Relaxed structures from a DFT study of CH3I adsorbed on Ru(0001)

They can include metastable forms and reference structures, such as a clean host or a free molecule. Learned potentials proposed many of the starting structures, and made any amorphous part.

A slab (CH3IRu64), relaxed in rev-vdW-DF2 with the first 32 atoms held:
69
Lattice="10.8425 0 0 -5.4212 9.3898 0 0 0 25" pbc="T T F"
Ru 0 1.565 6
Ru 2.711 1.565 6
Ru 5.421 1.565 6
Ru 8.132 1.565 6
Ru -1.355 3.912 6
Ru 1.355 3.912 6
Ru 4.066 3.912 6
Ru 6.777 3.912 6
Ru -2.711 6.26 6
Ru 0 6.26 6
Ru 2.711 6.26 6
Ru 5.421 6.26 6
Ru -4.066 8.607 6
Ru -1.355 8.607 6
Ru 1.355 8.607 6
Ru 4.066 8.607 6
Ru 1.355 0.783 8.138
Ru 4.066 0.783 8.138
Ru 6.777 0.783 8.138
Ru 9.487 0.783 8.138
Ru 0 3.13 8.138
Ru 2.711 3.13 8.138
Ru 5.421 3.13 8.138
Ru 8.132 3.13 8.138
Ru -1.355 5.477 8.138
Ru 1.355 5.477 8.138
Ru 4.066 5.477 8.138
Ru 6.777 5.477 8.138
Ru -2.711 7.825 8.138
Ru 0 7.825 8.138
Ru 2.711 7.825 8.138
Ru 5.421 7.825 8.138
Ru 0.006 1.561 10.27
Ru 2.72 1.562 10.277
Ru 5.429 1.56 10.266
Ru 8.137 1.558 10.268
Ru -1.345 3.911 10.265
Ru 1.364 3.902 10.274
Ru 4.073 3.909 10.266
Ru 6.781 3.907 10.269
Ru -2.698 6.257 10.264
Ru 0.002 6.254 10.268
Ru 2.721 6.253 10.264
Ru 5.425 6.254 10.268
Ru -4.059 8.602 10.271
Ru -1.353 8.61 10.271
Ru 1.36 8.607 10.265
Ru 4.074 8.604 10.272
Ru 1.36 0.78 12.333
Ru 4.067 0.797 12.332
Ru 6.786 0.793 12.33
Ru 9.488 0.782 12.332
Ru -0.004 3.111 12.329
Ru 2.726 3.117 12.331
Ru 5.421 3.127 12.335
Ru 8.136 3.129 12.329
Ru -1.399 5.444 12.334
Ru 4.083 5.473 12.329
Ru 6.782 5.478 12.33
Ru -2.724 7.825 12.327
Ru 2.757 7.849 12.315
Ru 5.424 7.816 12.333
Ru 1.365 5.456 12.365
Ru -0.011 7.836 12.366
I 0.514 6.564 14.689
H 3.065 7.441 15.178
C 2.17 7.592 15.793
H 1.873 8.642 15.851
H 2.233 7.102 16.77

A slab (CH3IRu64), relaxed in rev-vdW-DF2 with the first 32 atoms held:
69
Lattice="10.8425 0 0 -5.4212 9.3898 0 0 0 25" pbc="T T F"
Ru 0 1.565 6
Ru 2.711 1.565 6
Ru 5.421 1.565 6
Ru 8.132 1.565 6
Ru -1.355 3.912 6
Ru 1.355 3.912 6
Ru 4.066 3.912 6
Ru 6.777 3.912 6
Ru -2.711 6.26 6
Ru 0 6.26 6
Ru 2.711 6.26 6
Ru 5.421 6.26 6
Ru -4.066 8.607 6
Ru -1.355 8.607 6
Ru 1.355 8.607 6
Ru 4.066 8.607 6
Ru 1.355 0.783 8.138
Ru 4.066 0.783 8.138
Ru 6.777 0.783 8.138
Ru 9.487 0.783 8.138
Ru 0 3.13 8.138
Ru 2.711 3.13 8.138
Ru 5.421 3.13 8.138
Ru 8.132 3.13 8.138
Ru -1.355 5.477 8.138
Ru 1.355 5.477 8.138
Ru 4.066 5.477 8.138
Ru 6.777 5.477 8.138
Ru -2.711 7.825 8.138
Ru 0 7.825 8.138
Ru 2.711 7.825 8.138
Ru 5.421 7.825 8.138
Ru 0.009 1.562 10.271
Ru 2.72 1.559 10.27
Ru 5.428 1.561 10.265
Ru 8.136 1.563 10.277
Ru -1.353 3.902 10.274
Ru 1.358 3.913 10.266
Ru 4.074 3.908 10.269
Ru 6.784 3.909 10.265
Ru -2.707 6.252 10.265
Ru 0.011 6.253 10.267
Ru 2.712 6.257 10.265
Ru 5.432 6.255 10.27
Ru -4.061 8.604 10.273
Ru -1.347 8.608 10.265
Ru 1.366 8.611 10.273
Ru 4.073 8.601 10.271
Ru 1.363 0.784 12.333
Ru 4.064 0.792 12.329
Ru 6.784 0.797 12.334
Ru 9.492 0.78 12.333
Ru 0.01 3.112 12.328
Ru 2.712 3.13 12.33
Ru 5.424 3.128 12.334
Ru 8.122 3.116 12.334
Ru 1.405 5.447 12.334
Ru 4.066 5.476 12.33
Ru 6.767 5.473 12.33
Ru -2.748 7.846 12.315
Ru 2.732 7.826 12.328
Ru 5.424 7.817 12.333
Ru -1.357 5.457 12.366
Ru 0.016 7.836 12.366
I -0.501 6.561 14.691
H -3.039 7.491 15.147
C -2.157 7.595 15.791
H -1.832 8.633 15.897
H -2.262 7.072 16.747

A slab (CH3IRu64), relaxed in rev-vdW-DF2 with the first 32 atoms held:
69
Lattice="10.8425 0 0 -5.4212 9.3898 0 0 0 25" pbc="T T F"
Ru 0 1.565 6
Ru 2.711 1.565 6
Ru 5.421 1.565 6
Ru 8.132 1.565 6
Ru -1.355 3.912 6
Ru 1.355 3.912 6
Ru 4.066 3.912 6
Ru 6.777 3.912 6
Ru -2.711 6.26 6
Ru 0 6.26 6
Ru 2.711 6.26 6
Ru 5.421 6.26 6
Ru -4.066 8.607 6
Ru -1.355 8.607 6
Ru 1.355 8.607 6
Ru 4.066 8.607 6
Ru 1.355 0.783 8.138
Ru 4.066 0.783 8.138
Ru 6.777 0.783 8.138
Ru 9.487 0.783 8.138
Ru 0 3.13 8.138
Ru 2.711 3.13 8.138
Ru 5.421 3.13 8.138
Ru 8.132 3.13 8.138
Ru -1.355 5.477 8.138
Ru 1.355 5.477 8.138
Ru 4.066 5.477 8.138
Ru 6.777 5.477 8.138
Ru -2.711 7.825 8.138
Ru 0 7.825 8.138
Ru 2.711 7.825 8.138
Ru 5.421 7.825 8.138
Ru 0.008 1.559 10.27
Ru 2.718 1.562 10.261
Ru 5.428 1.555 10.26
Ru 8.139 1.562 10.262
Ru -1.35 3.908 10.275
Ru 1.363 3.908 10.277
Ru 4.071 3.914 10.268
Ru 6.784 3.914 10.269
Ru -2.704 6.255 10.272
Ru 0.008 6.256 10.266
Ru 2.719 6.256 10.272
Ru 5.429 6.258 10.262
Ru -4.061 8.606 10.268
Ru -1.349 8.608 10.277
Ru 1.362 8.608 10.276
Ru 4.074 8.605 10.269
Ru 4.06 0.749 12.334
Ru 6.789 0.748 12.332
Ru 1.363 0.786 12.334
Ru 9.487 0.784 12.333
Ru 0.002 3.12 12.335
Ru 2.687 3.138 12.327
Ru 8.163 3.139 12.327
Ru -1.354 5.474 12.333
Ru 1.363 5.474 12.333
Ru 4.059 5.497 12.328
Ru 6.792 5.499 12.329
Ru -2.712 7.824 12.333
Ru 0.004 7.825 12.336
Ru 2.717 7.826 12.333
Ru 5.424 7.819 12.335
Ru 5.424 3.142 12.357
I 5.429 2.591 14.951
H 4.443 5.026 15.628
H 6.257 5.079 15.651
C 5.361 4.541 15.975
H 5.353 4.332 17.049
